Relaxed structures from a DFT study of these cases:
- methoxo(methyl)bis(methylcyclopentadienyl)hafnium adsorbed on a full inhibitor layer of butanethiol (bound by BuSH → C4H9S* + ½ H2; 5.7 per nm²) on bare Ru(0001)
- the reaction Hf(MeCp)2Me(OMe) → Hf(MeCp)2(OMe)* + Me* (Hf(MeCp)2Me(OMe) = methoxo(methyl)bis(methylcyclopentadienyl)hafnium) at a full inhibitor layer of butanethiol (bound by BuSH → C4H9S* + ½ H2; 5.7 per nm²) on bare Ru(0001)
- the reaction Hf(MeCp)2Me(OMe) → C14H19HfO* + H* (by C-H scission; Hf(MeCp)2Me(OMe) = methoxo(methyl)bis(methylcyclopentadienyl)hafnium) at a full inhibitor layer of butanethiol (bound by BuSH → C4H9S* + ½ H2; 5.7 per nm²) on bare Ru(0001)
- the reaction [C4H9S]* + Hf(MeCp)2Me(OMe) → Me* + [C4H9S]Hf(MeCp)2(OMe) (Hf(MeCp)2Me(OMe) = methoxo(methyl)bis(methylcyclopentadienyl)hafnium) at a full inhibitor layer of butanethiol (bound by BuSH → C4H9S* + ½ H2; 5.7 per nm²) on bare Ru(0001)
- methoxo(methyl)bis(methylcyclopentadienyl)hafnium adsorbed on a full inhibitor layer of butanethiol (bound by BuSH → C4H9S* + ½ H2; 5.7 per nm²), less one molecule per cell, on bare Ru(0001)
- the reaction Hf(MeCp)2Me(OMe) → C14H19HfO* + H* (by C-H scission; Hf(MeCp)2Me(OMe) = methoxo(methyl)bis(methylcyclopentadienyl)hafnium) at a full inhibitor layer of butanethiol (bound by BuSH → C4H9S* + ½ H2; 5.7 per nm²), less one molecule per cell, on bare Ru(0001)
- the reaction Hf(MeCp)2Me(OMe) → Hf(MeCp)2(OMe)* + Me* (Hf(MeCp)2Me(OMe) = methoxo(methyl)bis(methylcyclopentadienyl)hafnium) at a full inhibitor layer of butanethiol (bound by BuSH → C4H9S* + ½ H2; 5.7 per nm²), less one molecule per cell, on bare Ru(0001)
- the reaction [C4H9S]* + Hf(MeCp)2Me(OMe) → Me* + [C4H9S]Hf(MeCp)2(OMe) (Hf(MeCp)2Me(OMe) = methoxo(methyl)bis(methylcyclopentadienyl)hafnium) at a full inhibitor layer of butanethiol (bound by BuSH → C4H9S* + ½ H2; 5.7 per nm²), less one molecule per cell, on bare Ru(0001)

They can include metastable forms and reference structures, such as a clean host or a free molecule. Learned potentials proposed many of the starting structures, and made any amorphous part.

A slab (C46H92HfORu100S8), relaxed in r2SCAN+rVV10 with the first 50 atoms held:
248
Lattice="13.485 0 0 -6.7425 11.6784 0 0 0 32.5" pbc="T T F"
Ru 0 1.557 6
Ru 2.697 1.557 6
Ru 5.394 1.557 6
Ru 8.091 1.557 6
Ru 10.788 1.557 6
Ru -1.349 3.893 6
Ru 1.348 3.893 6
Ru 4.045 3.893 6
Ru 6.742 3.893 6
Ru 9.439 3.893 6
Ru -2.697 6.229 6
Ru 0 6.229 6
Ru 2.697 6.229 6
Ru 5.394 6.229 6
Ru 8.091 6.229 6
Ru -4.046 8.564 6
Ru -1.349 8.564 6
Ru 1.348 8.564 6
Ru 4.045 8.564 6
Ru 6.742 8.564 6
Ru -5.394 10.9 6
Ru -2.697 10.9 6
Ru 0 10.9 6
Ru 2.697 10.9 6
Ru 5.394 10.9 6
Ru 1.348 0.779 8.126
Ru 4.045 0.779 8.126
Ru 6.742 0.779 8.126
Ru 9.439 0.779 8.126
Ru 12.136 0.779 8.126
Ru 0 3.114 8.126
Ru 2.697 3.114 8.126
Ru 5.394 3.114 8.126
Ru 8.091 3.114 8.126
Ru 10.788 3.114 8.126
Ru -1.349 5.45 8.126
Ru 1.348 5.45 8.126
Ru 4.045 5.45 8.126
Ru 6.742 5.45 8.126
Ru 9.439 5.45 8.126
Ru -2.697 7.786 8.126
Ru 0 7.786 8.126
Ru 2.697 7.786 8.126
Ru 5.394 7.786 8.126
Ru 8.091 7.786 8.126
Ru -4.046 10.121 8.126
Ru -1.349 10.121 8.126
Ru 1.348 10.121 8.126
Ru 4.045 10.121 8.126
Ru 6.742 10.121 8.126
Ru 8.091 1.547 10.231
Ru 5.392 1.551 10.241
Ru 10.789 1.555 10.233
Ru 1.354 3.888 10.244
Ru 6.737 3.897 10.247
Ru -2.7 6.241 10.245
Ru 8.092 6.231 10.245
Ru -4.045 8.568 10.239
Ru 4.05 8.56 10.228
Ru -2.707 10.905 10.236
Ru 0.007 10.897 10.241
Ru 2.701 10.9 10.232
Ru 5.397 10.9 10.248
Ru 0.014 1.546 10.25
Ru 2.678 1.556 10.263
Ru -1.36 3.9 10.255
Ru 4.041 3.892 10.26
Ru 9.444 3.898 10.254
Ru -0.009 6.227 10.255
Ru 2.701 6.232 10.266
Ru 5.397 6.24 10.25
Ru -1.358 8.561 10.253
Ru 1.356 8.56 10.256
Ru 6.738 8.562 10.267
Ru -5.387 10.91 10.257
Ru 4.038 0.764 12.308
Ru 6.758 0.784 12.304
Ru 9.422 0.756 12.305
Ru 12.148 0.752 12.319
Ru -0.004 3.14 12.303
Ru 2.689 3.146 12.337
Ru 5.412 3.116 12.303
Ru 10.784 3.106 12.314
Ru 8.084 3.155 12.302
Ru -1.343 5.433 12.328
Ru 4.044 5.417 12.324
Ru 9.416 5.43 12.323
Ru 1.348 5.464 12.291
Ru 6.749 5.472 12.278
Ru -2.681 7.768 12.332
Ru 0.002 7.787 12.287
Ru 2.672 7.769 12.331
Ru 8.074 7.784 12.326
Ru -4.039 10.134 12.322
Ru -1.317 10.1 12.3
Ru 1.327 10.111 12.318
Ru 4.043 10.113 12.306
Ru 6.745 10.149 12.287
Ru 1.351 0.778 12.382
Ru 5.422 7.771 12.35
S 5.412 1.468 14.031
S 10.756 1.475 14.012
S -4.1 8.6 14.048
S 4.034 8.576 14.014
S -0.232 4.54 14.169
S -0.001 9.908 14.24
S 3.553 4.302 14.318
S 8.553 4.4 14.265
C 1.372 0.784 14.532
H 0.166 7.432 14.549
H 6.849 6.111 14.797
H 0.517 0.216 14.914
H 2.304 0.331 14.889
H 1.311 1.814 14.894
H 6.29 4.457 15.115
C 7.138 5.139 15.221
C -0.141 8.302 15.152
H -2.283 3.984 15.276
H 1.831 5.774 15.278
H -1.21 8.196 15.342
H 5.563 10.56 15.308
C -1.259 4.083 15.637
C 2.796 5.391 15.611
H 3.498 6.227 15.665
H 6.312 9.046 15.746
H -5.114 9.891 15.75
H -1.692 11.569 15.748
C 5.579 0.846 15.755
C 10.594 1.016 15.791
C -4.584 8.937 15.807
C 4.195 9.004 15.804
H 3.58 11.639 15.765
H 6.642 0.639 15.892
H 8.6 1.765 16.04
H -0.888 3.109 15.97
H 3.321 9.618 16.043
C 5.504 9.729 16.02
H 8.192 8.15 16.073
H 11.594 1.114 16.222
H 1.72 8.118 16.207
H -1.393 6.107 16.308
H 4.133 8.07 16.368
C 0.67 8.314 16.439
H -2.631 9.617 16.406
C 9.568 1.83 16.55
H 9.845 2.886 16.536
H 3.999 2.021 16.609
C -1.136 5.126 16.723
C 7.549 5.278 16.676
C 5.045 1.776 16.817
H 5.602 2.721 16.797
H 8.36 6.013 16.767
C -3.449 9.009 16.809
H 1.03 10.413 16.771
H 1.886 3.946 16.931
H 7.962 4.325 17.024
C 2.703 4.681 16.953
H 0.326 7.463 17.034
H -3.041 8.007 16.991
H 3.618 4.109 17.127
H -0.094 5.183 17.055
H 5.944 6.613 17.189
C 0.556 9.573 17.29
H -0.499 9.851 17.395
C 5.701 10.237 17.446
H 5.585 4.927 17.471
H 6.636 10.811 17.479
H 10.406 4.976 17.632
C 6.377 5.678 17.564
H 4.904 10.943 17.701
C -2.032 4.838 17.924
H 1.596 6.242 17.947
H -4.185 10.685 17.912
H 9.048 0.321 17.994
C 9.444 1.344 17.992
C 2.505 5.659 18.11
H 3.329 6.385 18.1
C -3.957 9.632 18.113
H 4.514 0.242 18.215
C 5.176 1.113 18.185
H -1.928 3.786 18.213
H 6.514 8.395 18.234
H 6.193 0.719 18.3
H 7.608 2.444 18.333
H 10.442 1.286 18.445
H -0.475 1.597 18.432
H -4.913 9.171 18.387
C 5.753 9.132 18.49
H 4.799 8.603 18.576
H 2.247 9.136 18.577
C 1.184 9.383 18.664
C 8.557 2.25 18.837
H -1.699 6.787 18.803
H 9.04 3.217 19.004
C 6.776 5.827 19.026
H -1.995 9.87 19.035
C -1.687 5.736 19.104
H 7.584 6.556 19.143
H 0.704 8.561 19.205
H 1.864 0.619 19.345
C 4.848 2.046 19.339
H 3.803 2.358 19.302
H 5.465 2.948 19.303
C -2.995 9.51 19.288
H 1.098 10.281 19.281
C -0.062 1.753 19.419
H 7.135 4.876 19.429
H 1.658 4.21 19.488
C 2.432 4.983 19.472
H -0.685 5.512 19.48
H 6.002 9.537 19.474
H 5.937 6.159 19.643
H -2.899 8.47 19.605
H 3.38 4.505 19.725
H 8.328 1.807 19.809
C 1.206 1.29 19.879
H -2.392 5.619 19.932
H 3.526 11.055 19.89
H -3.354 10.086 20.145
H 5.021 1.562 20.302
H 2.2 5.703 20.26
C -0.604 2.572 20.448
H -1.544 3.099 20.409
H 8.139 8.607 20.789
C 3.898 11.238 20.886
H 10.219 1.727 21.215
C 1.426 1.771 21.185
Hf 12.946 0.231 21.281
H 4.59 9.22 21.545
O 7.448 10.421 21.451
C 10.586 0.789 21.599
C 0.285 2.54 21.554
C 7.719 9.077 21.687
H 3.105 0.573 21.76
C 4.412 10.259 21.785
H 3.34 2.311 21.968
H 6.816 8.515 21.963
C 2.611 1.5 22.051
H 0.167 3.075 22.485
H -5.034 8.97 22.496
C 11.13 0.575 22.895
C 4.713 10.874 23.017
H 2.322 1.418 23.1
H 11.216 1.31 23.682
H 5.886 9.35 23.978
C 5.271 10.213 24.234
H 5.884 10.906 24.813
H 4.464 9.863 24.883

A slab (C46H92HfORu100S8, net moment 1 μB), relaxed in r2SCAN+rVV10 with the first 50 atoms held:
248
Lattice="13.485 0 0 -6.7425 11.6784 0 0 0 32.5" pbc="T T F"
Ru 0 1.557 6
Ru 2.697 1.557 6
Ru 5.394 1.557 6
Ru 8.091 1.557 6
Ru 10.788 1.557 6
Ru -1.349 3.893 6
Ru 1.348 3.893 6
Ru 4.045 3.893 6
Ru 6.742 3.893 6
Ru 9.439 3.893 6
Ru -2.697 6.229 6
Ru 0 6.229 6
Ru 2.697 6.229 6
Ru 5.394 6.229 6
Ru 8.091 6.229 6
Ru -4.046 8.564 6
Ru -1.349 8.564 6
Ru 1.348 8.564 6
Ru 4.045 8.564 6
Ru 6.742 8.564 6
Ru -5.394 10.9 6
Ru -2.697 10.9 6
Ru 0 10.9 6
Ru 2.697 10.9 6
Ru 5.394 10.9 6
Ru 1.348 0.779 8.126
Ru 4.045 0.779 8.126
Ru 6.742 0.779 8.126
Ru 9.439 0.779 8.126
Ru 12.136 0.779 8.126
Ru 0 3.114 8.126
Ru 2.697 3.114 8.126
Ru 5.394 3.114 8.126
Ru 8.091 3.114 8.126
Ru 10.788 3.114 8.126
Ru -1.349 5.45 8.126
Ru 1.348 5.45 8.126
Ru 4.045 5.45 8.126
Ru 6.742 5.45 8.126
Ru 9.439 5.45 8.126
Ru -2.697 7.786 8.126
Ru 0 7.786 8.126
Ru 2.697 7.786 8.126
Ru 5.394 7.786 8.126
Ru 8.091 7.786 8.126
Ru -4.046 10.121 8.126
Ru -1.349 10.121 8.126
Ru 1.348 10.121 8.126
Ru 4.045 10.121 8.126
Ru 6.742 10.121 8.126
Ru 0.014 1.546 10.25
Ru 8.091 1.546 10.231
Ru 5.392 1.551 10.241
Ru 10.789 1.555 10.233
Ru 1.354 3.888 10.244
Ru 6.737 3.896 10.247
Ru -2.7 6.241 10.244
Ru 5.397 6.239 10.25
Ru 8.092 6.231 10.245
Ru -4.045 8.568 10.24
Ru 4.05 8.56 10.229
Ru -2.707 10.905 10.235
Ru 0.007 10.896 10.241
Ru 2.701 10.9 10.232
Ru 5.397 10.9 10.248
Ru 2.678 1.556 10.263
Ru -1.36 3.899 10.255
Ru 4.042 3.891 10.261
Ru 9.445 3.898 10.254
Ru -0.009 6.227 10.255
Ru 2.7 6.232 10.266
Ru -1.358 8.561 10.253
Ru 1.356 8.56 10.256
Ru 6.739 8.562 10.267
Ru -5.387 10.91 10.257
Ru 4.038 0.764 12.308
Ru 6.758 0.783 12.304
Ru 9.422 0.756 12.306
Ru 12.149 0.752 12.319
Ru -0.004 3.14 12.303
Ru 2.689 3.146 12.337
Ru 5.412 3.115 12.303
Ru 10.784 3.105 12.314
Ru 8.084 3.155 12.302
Ru -1.343 5.433 12.327
Ru 4.044 5.417 12.324
Ru 9.416 5.43 12.323
Ru 1.348 5.464 12.292
Ru 6.749 5.471 12.278
Ru -2.682 7.768 12.332
Ru 0.001 7.787 12.288
Ru 2.672 7.77 12.331
Ru 5.422 7.771 12.35
Ru 8.074 7.784 12.326
Ru -4.039 10.134 12.322
Ru -1.317 10.1 12.3
Ru 1.327 10.111 12.318
Ru 4.043 10.113 12.306
Ru 6.745 10.149 12.287
Ru 1.351 0.778 12.381
S 5.412 1.468 14.03
S 10.757 1.474 14.013
S -4.1 8.6 14.048
S 4.034 8.576 14.014
S -0.231 4.541 14.168
S -0.001 9.908 14.24
S 3.554 4.3 14.317
S 8.553 4.401 14.264
C 1.371 0.781 14.53
H 0.162 7.432 14.549
H 6.85 6.111 14.799
H 0.517 0.211 14.911
H 2.303 0.33 14.887
H 1.306 1.81 14.893
H 6.291 4.457 15.116
C 7.139 5.139 15.222
C -0.143 8.303 15.152
H -2.278 3.98 15.276
H 1.836 5.775 15.277
H -1.213 8.199 15.342
H 5.562 10.557 15.319
C -1.254 4.083 15.638
C 2.799 5.389 15.611
H 3.503 6.223 15.666
H -5.12 9.889 15.748
H -1.687 11.57 15.749
C 5.582 0.848 15.756
C 10.597 1.016 15.792
C -4.587 8.937 15.806
C 4.19 9.001 15.803
H 6.306 9.04 15.757
H 3.582 11.638 15.766
H 6.645 0.644 15.892
H 8.605 1.769 16.044
H -0.879 3.111 15.972
H 3.316 9.616 16.04
C 5.498 9.724 16.028
H 8.191 8.148 16.072
H 11.598 1.111 16.222
H 1.717 8.118 16.207
H -1.395 6.108 16.304
H 4.124 8.067 16.366
C 0.667 8.315 16.439
H -2.636 9.622 16.407
H 9.853 2.886 16.541
C 9.574 1.83 16.553
H 4 2.021 16.609
C -1.135 5.129 16.722
C 7.55 5.276 16.677
C 5.046 1.777 16.817
H 5.603 2.722 16.798
H 8.36 6.012 16.77
C -3.453 9.013 16.809
H 1.027 10.414 16.771
H 1.884 3.947 16.931
H 7.964 4.323 17.024
C 2.702 4.679 16.952
H 0.323 7.464 17.034
H -3.044 8.012 16.993
H 3.616 4.104 17.128
H -0.094 5.189 17.057
H 5.944 6.609 17.192
C 0.553 9.574 17.29
H -0.502 9.851 17.395
H 5.586 4.922 17.469
C 5.687 10.225 17.458
H 6.619 10.801 17.5
H 10.404 4.972 17.625
C 6.377 5.674 17.565
H 4.886 10.929 17.712
C -2.034 4.84 17.921
H 1.601 6.246 17.943
H -4.194 10.689 17.91
H 9.053 0.319 17.994
C 9.449 1.342 17.994
C 2.507 5.659 18.108
H 3.335 6.382 18.1
C -3.965 9.636 18.112
H 4.514 0.243 18.215
C 5.176 1.113 18.185
H -1.925 3.789 18.214
H 6.503 8.384 18.244
H 6.193 0.72 18.301
H 7.612 2.441 18.335
H 10.447 1.283 18.448
H -0.466 1.598 18.446
H -4.921 9.175 18.384
C 5.734 9.115 18.496
H 4.783 8.579 18.568
H 2.244 9.14 18.578
C 1.18 9.384 18.664
C 8.561 2.247 18.839
H -1.712 6.793 18.794
H 9.044 3.213 19.009
C 6.773 5.819 19.028
H -2.006 9.877 19.038
C -1.697 5.743 19.099
H 7.583 6.545 19.147
H 0.701 8.562 19.205
C 4.847 2.046 19.339
H 3.802 2.359 19.302
H 5.465 2.948 19.303
C -3.006 9.516 19.289
H 1.093 10.282 19.281
H 1.873 0.635 19.365
C -0.05 1.77 19.428
H 7.128 4.866 19.43
H 1.651 4.214 19.487
C 2.428 4.984 19.471
H -0.696 5.524 19.48
H 5.97 9.517 19.483
H 5.934 6.152 19.643
H -2.909 8.477 19.608
H 3.374 4.503 19.727
H 8.333 1.802 19.81
C 1.214 1.308 19.894
H -2.404 5.626 19.925
H 3.519 11.063 19.922
H -3.368 10.092 20.144
H 5.019 1.562 20.302
H 2.198 5.707 20.257
C -0.599 2.588 20.45
H -1.543 3.108 20.407
H 8.13 8.592 20.769
C 3.883 11.244 20.921
H 10.206 1.731 21.248
C 1.428 1.795 21.2
Hf 12.949 0.238 21.305
O 7.437 10.41 21.421
C 10.572 0.793 21.632
C 0.287 2.568 21.556
H 4.585 9.229 21.571
C 7.707 9.067 21.662
H 3.105 0.601 21.79
C 4.406 10.267 21.813
H 6.803 8.507 21.939
H 3.345 2.34 21.98
C 2.612 1.533 22.07
H 0.158 3.098 22.488
H -5.049 8.962 22.475
C 11.114 0.579 22.926
C 4.708 10.882 23.046
H 2.322 1.463 23.12
H 11.21 1.317 23.71
H 5.885 9.358 24
C 5.269 10.219 24.261
H 5.882 10.91 24.842
H 4.465 9.863 24.911
